Relaxed structures from a DFT study of Ge on Si's site next to interstitial C in Si (Fd-3m)

They can include metastable forms, forms that only their symmetry keeps from distorting, and reference structures, such as a clean host or a free molecule. Many lattices were held, and may come from another functional. Learned potentials proposed many of the starting structures, and made any amorphous part.

A supercell with the defect (1 C, 1 Ge and 215 Si atoms, charge +1, net moment 1 μB), relaxed in HSE06:
217
Lattice="16.3327 0 0 0 0 16.3327 0 -16.3327 0" pbc="T T T"
Si 0.672 -15.66 0.696
Si 6.138 -15.653 0.692
Si 11.547 -15.658 0.685
Si 3.411 -12.922 0.695
Si 8.873 -12.922 0.687
Si 14.279 -12.929 0.69
Si 0.679 -10.196 0.69
Si 6.142 -10.188 0.694
Si 11.57 -10.206 0.675
Si 3.408 -7.465 0.685
Si 8.85 -7.483 0.682
Si 14.289 -7.487 0.676
Si 0.673 -4.79 0.686
Si 6.126 -4.763 0.676
Si 11.566 -4.767 0.683
Si 3.404 -2.055 0.692
Si 14.271 -2.06 0.693
Si 8.846 -2.043 0.677
Si 4.774 -14.29 2.042
Si 10.209 -14.29 2.047
Si 15.642 -14.291 2.042
Si 2.042 -11.559 2.041
Si 7.508 -11.558 2.037
Si 12.921 -11.564 2.044
Si 4.774 -8.823 2.037
Si 10.211 -8.846 2.04
Si 15.648 -8.838 2.045
Si 2.042 -6.126 2.047
Si 7.487 -6.122 2.041
Si 12.929 -6.127 2.041
Si 4.768 -3.412 2.046
Si 10.205 -3.403 2.041
Si 15.642 -3.425 2.036
Si 2.041 -0.69 2.043
Si 7.495 -0.685 2.046
Si 12.907 -0.69 2.036
Si 3.406 -15.655 3.39
Si 8.857 -15.654 3.402
Si 14.268 -15.658 3.382
Si 0.676 -12.925 3.39
Si 6.145 -12.923 3.383
Si 11.559 -12.926 3.401
Si 3.408 -10.185 3.382
Si 8.857 -10.202 3.411
Si 14.284 -10.201 3.396
Si 0.677 -7.476 3.401
Si 6.13 -7.475 3.411
Si 11.569 -7.486 3.403
Si 3.405 -4.774 3.401
Si 8.846 -4.763 3.403
Si 14.286 -4.773 3.411
Si 0.673 -2.063 3.383
Si 6.131 -2.048 3.398
Si 11.56 -2.046 3.41
Si 2.041 -14.29 4.736
Si 7.504 -14.281 4.746
Si 12.909 -14.299 4.744
Si 15.646 -11.563 4.745
Si 4.788 -11.541 4.715
Si 2.05 -8.826 4.744
Si 2.032 -3.421 4.745
Si 4.768 -0.684 4.746
Si 15.624 -0.705 4.715
Si 10.213 -11.565 4.774
Si 7.493 -8.838 4.767
Si 12.929 -8.845 4.766
Si 4.766 -6.12 4.774
Si 10.208 -6.124 4.763
Si 15.649 -6.129 4.774
Si 7.487 -3.403 4.768
Si 12.923 -3.409 4.767
Si 10.205 -0.682 4.773
Si 0.65 -15.674 6.047
Si 3.425 -12.899 6.048
Si 6.152 -15.658 6.083
Si 11.568 -15.653 6.13
Si 8.849 -12.928 6.129
Si 14.257 -12.921 6.08
Si 0.672 -10.174 6.08
Si 6.129 -10.203 6.119
Si 11.576 -10.205 6.135
Si 3.404 -7.484 6.129
Si 8.851 -7.48 6.13
Si 14.288 -7.492 6.134
Si 0.679 -4.765 6.129
Si 6.126 -4.758 6.133
Si 11.564 -4.767 6.129
Si 3.408 -2.069 6.083
Si 8.842 -2.043 6.132
Si 14.287 -2.045 6.12
Si 15.598 -14.326 7.384
Si 4.814 -14.242 7.383
Si 2.077 -11.513 7.385
Si 1.993 -0.729 7.383
Si 10.208 -14.29 7.49
Si 7.485 -11.563 7.485
Si 12.94 -11.575 7.488
Si 15.658 -8.856 7.488
Si 4.769 -8.848 7.486
Si 10.211 -8.844 7.488
Si 2.041 -6.125 7.49
Si 7.487 -6.121 7.489
Si 12.928 -6.127 7.488
Si 4.755 -3.394 7.485
Si 10.204 -3.403 7.489
Si 15.647 -3.401 7.486
Si 7.48 -0.671 7.484
Si 12.932 -0.685 7.486
Si 3.264 -15.512 8.583
Si 0.772 -13.022 8.607
Si 8.844 -15.65 8.849
Si 14.292 -15.642 8.839
Si 6.126 -12.936 8.842
Si 11.573 -12.93 8.848
Si 3.394 -10.208 8.84
Si 8.849 -10.205 8.847
Si 0.681 -7.49 8.848
Si 6.126 -7.484 8.848
Si 3.401 -4.76 8.849
Si 14.289 -4.766 8.848
Si 0.687 -2.041 8.842
Si 6.066 -1.981 8.838
Si 11.567 -2.043 8.848
Si 14.362 -10.279 8.854
Si 11.587 -7.503 8.851
Si 8.831 -4.747 8.852
C 2.023 -14.268 9.158
Si 7.491 -14.28 10.21
Si 12.933 -14.295 10.208
Si 15.781 -11.698 10.18
Si 4.764 -11.569 10.194
Si 10.214 -11.564 10.206
Si 12.97 -8.887 10.199
Si 2.045 -8.849 10.208
Si 7.488 -8.845 10.208
Si 4.765 -6.122 10.207
Si 10.208 -6.125 10.204
Si 15.648 -6.131 10.206
Si 2.03 -3.407 10.211
Si 7.447 -3.364 10.2
Si 12.927 -3.405 10.208
Si 10.205 -0.681 10.207
Si 15.65 -0.682 10.195
Ge 4.615 -0.531 10.19
Si 2.064 -14.315 10.926
Si 11.568 -15.655 11.568
Si 6.122 -15.607 11.586
Si 14.319 -12.952 11.559
Si 8.855 -12.922 11.568
Si 0.703 -10.237 11.559
Si 6.125 -10.208 11.569
Si 11.583 -10.212 11.565
Si 3.405 -7.484 11.568
Si 8.85 -7.483 11.568
Si 14.296 -7.5 11.565
Si 0.672 -4.771 11.568
Si 6.119 -4.753 11.565
Si 11.566 -4.767 11.568
Si 3.358 -2.039 11.586
Si 8.836 -2.036 11.565
Si 14.29 -2.043 11.57
Si 0.552 -15.796 11.801
Si 3.546 -12.804 11.803
Si 10.209 -14.291 12.927
Si 7.494 -11.565 12.932
Si 12.951 -11.576 12.916
Si 15.66 -8.868 12.915
Si 4.767 -8.84 12.931
Si 10.218 -8.845 12.923
Si 2.041 -6.126 12.927
Si 7.487 -6.116 12.923
Si 12.929 -6.135 12.922
Si 4.757 -3.391 12.924
Si 10.199 -3.404 12.923
Si 15.647 -3.411 12.933
Si 7.474 -0.674 12.923
Si 12.923 -0.684 12.931
Si 15.59 -14.277 13.034
Si 2.027 -11.508 13.034
Si 4.839 -14.299 13.055
Si 2.049 -0.756 13.053
Si 3.409 -15.659 14.345
Si 14.246 -15.674 14.347
Si 8.844 -15.65 14.284
Si 0.677 -12.927 14.343
Si 11.578 -12.931 14.28
Si 3.424 -10.163 14.347
Si 8.856 -10.201 14.286
Si 14.294 -10.211 14.287
Si 0.682 -7.496 14.279
Si 6.131 -7.479 14.286
Si 11.569 -7.486 14.29
Si 3.4 -4.761 14.285
Si 8.846 -4.763 14.29
Si 14.283 -4.773 14.286
Si 6.122 -2.039 14.289
Si 11.561 -2.048 14.286
Si 6.178 -12.902 14.361
Si 0.652 -2.094 14.36
Si 10.219 -11.566 15.64
Si 7.494 -8.839 15.646
Si 12.931 -8.848 15.647
Si 4.766 -6.118 15.643
Si 15.649 -6.137 15.64
Si 7.485 -3.402 15.648
Si 12.922 -3.411 15.647
Si 10.2 -0.684 15.643
Si 2.043 -14.292 15.687
Si 7.519 -14.294 15.683
Si 12.903 -14.287 15.677
Si 4.778 -11.551 15.684
Si 15.639 -11.557 15.676
Si 2.038 -8.82 15.677
Si 10.208 -6.125 15.651
Si 2.045 -3.435 15.683
Si 4.777 -0.694 15.679
Si 15.635 -0.694 15.685
